Relaxed structures: F-43m BeTe(110) on I4/mmm K2HgO2(001)

2 cells of BeTe(110) on 3 of K2HgO2(001), with [1-10] along [010]; the film is strained by +2.5% and −3.4% in the plane and −0.2% along its normal. The learned potential PET-MAD placed the film on the substrate, for up to three pairs of terminations. DFT then relaxed up to 6 Å on each side of the interface, with the rest of the substrate held and the rest of the film rigid, and the same atoms of each slab alone.

The interface (20 Be, 9 Hg, 18 K, 18 O and 20 Te atoms), relaxed in r2SCAN+rVV10:
85
Lattice="3.856 0 0 0 11.5679 0 0 0 53.76" pbc="T T F"
K 1.935 1.931 6.883
K 1.935 5.787 6.883
K 1.935 9.643 6.883
O 0.008 0.003 7.304
O 0.008 3.859 7.304
O 0.008 7.715 7.304
Hg 0.004 0.003 9.279
Hg 0.004 3.859 9.279
Hg 0.004 7.715 9.279
O 3.851 -0.001 11.25
O 3.851 3.855 11.25
O 3.851 7.711 11.25
K 1.928 1.928 11.635
K 1.928 5.784 11.635
K 1.928 9.64 11.635
K 0 0 13.874
K 0 3.856 13.874
K 0 7.712 13.874
O 1.928 1.928 14.265
O 1.928 5.784 14.265
O 1.928 9.64 14.265
Hg 1.928 1.928 16.252
Hg 1.928 5.784 16.252
Hg 1.928 9.64 16.252
O 1.928 1.928 18.238
O 1.928 5.784 18.238
O 1.928 9.64 18.238
K 0 0 18.629
K 0 3.856 18.629
K 0 7.712 18.629
K 1.928 1.928 20.868
K 1.928 5.784 20.868
K 1.928 9.64 20.868
O 0 7.714 21.241
O 0 0.001 21.281
O 0 3.853 21.28
Hg 0.002 7.727 23.208
Hg 0.003 3.84 23.25
Hg 0.003 11.557 23.252
O 0.005 3.845 25.222
O 0.005 7.723 25.175
O 0.006 11.546 25.224
K 1.932 5.798 25.525
K 1.934 1.919 25.644
K 1.933 9.613 25.612
Te 0.006 0.249 28.665
Te 0.006 6.015 28.71
Be 1.934 4.832 29.34
Be 1.934 10.665 29.35
Be 0.007 1.53 30.77
Te 1.935 3.002 30.845
Be 0.007 7.338 30.772
Te 1.935 8.811 30.835
Te 0.007 0.145 32.815
Be 1.935 4.457 32.832
Te 0.007 5.934 32.81
Be 1.935 10.241 32.837
Be 0.006 1.562 34.812
Te 1.935 3.031 34.811
Be 0.006 7.346 34.812
Te 1.935 8.815 34.811
Te 0.007 0.139 36.802
Be 1.934 4.454 36.803
Te 0.007 5.923 36.802
Be 1.934 10.238 36.803
Be 0.006 1.562 38.795
Te 1.935 3.031 38.794
Be 0.006 7.346 38.795
Te 1.935 8.815 38.794
Te 0.007 0.139 40.786
Be 1.934 4.454 40.787
Te 0.007 5.923 40.786
Be 1.934 10.238 40.787
Be 0.008 1.573 42.753
Te 1.936 3.042 42.774
Be 0.008 7.357 42.753
Te 1.936 8.826 42.774
Te 0.008 0.136 44.737
Te 0.008 5.919 44.737
Be 1.936 4.448 44.813
Be 1.936 10.231 44.813
Be 0.007 1.985 46.228
Be 0.007 7.769 46.228
Te 1.936 3.142 46.881
Te 1.936 8.926 46.881

The strained slab of F-43m BeTe(110) alone (20 Be and 20 Te atoms), relaxed in r2SCAN+rVV10:
40
Lattice="3.856 0 0 0 11.5679 0 0 0 32" pbc="T T F"
Te 0.006 0.256 6.918
Te 0.006 6.039 6.917
Be 1.933 4.881 7.571
Be 1.933 10.666 7.572
Be 0.007 1.562 8.986
Be 0.009 7.346 8.986
Te 1.936 3.033 9.062
Te 1.937 8.818 9.063
Te 0.008 0.155 11.023
Be 1.935 4.47 11.046
Te 0.008 5.939 11.024
Be 1.936 10.255 11.046
Be 0.006 1.568 13.014
Te 1.934 3.037 13.013
Be 0.006 7.352 13.014
Te 1.934 8.821 13.013
Te 0.006 0.145 15.004
Be 1.934 4.46 15.005
Te 0.006 5.929 15.004
Be 1.934 10.244 15.005
Be 0.006 1.568 16.997
Te 1.934 3.037 16.996
Be 0.006 7.352 16.997
Te 1.934 8.821 16.996
Te 0.006 0.145 18.988
Be 1.934 4.46 18.988
Te 0.006 5.929 18.988
Be 1.934 10.244 18.988
Be 0.007 1.579 20.955
Te 1.936 3.047 20.976
Be 0.007 7.363 20.955
Te 1.936 8.831 20.976
Te 0.008 0.141 22.939
Te 0.008 5.925 22.939
Be 1.935 4.453 23.015
Be 1.935 10.237 23.015
Be 0.007 1.991 24.43
Be 0.007 7.775 24.43
Te 1.936 3.147 25.083
Te 1.936 8.931 25.083
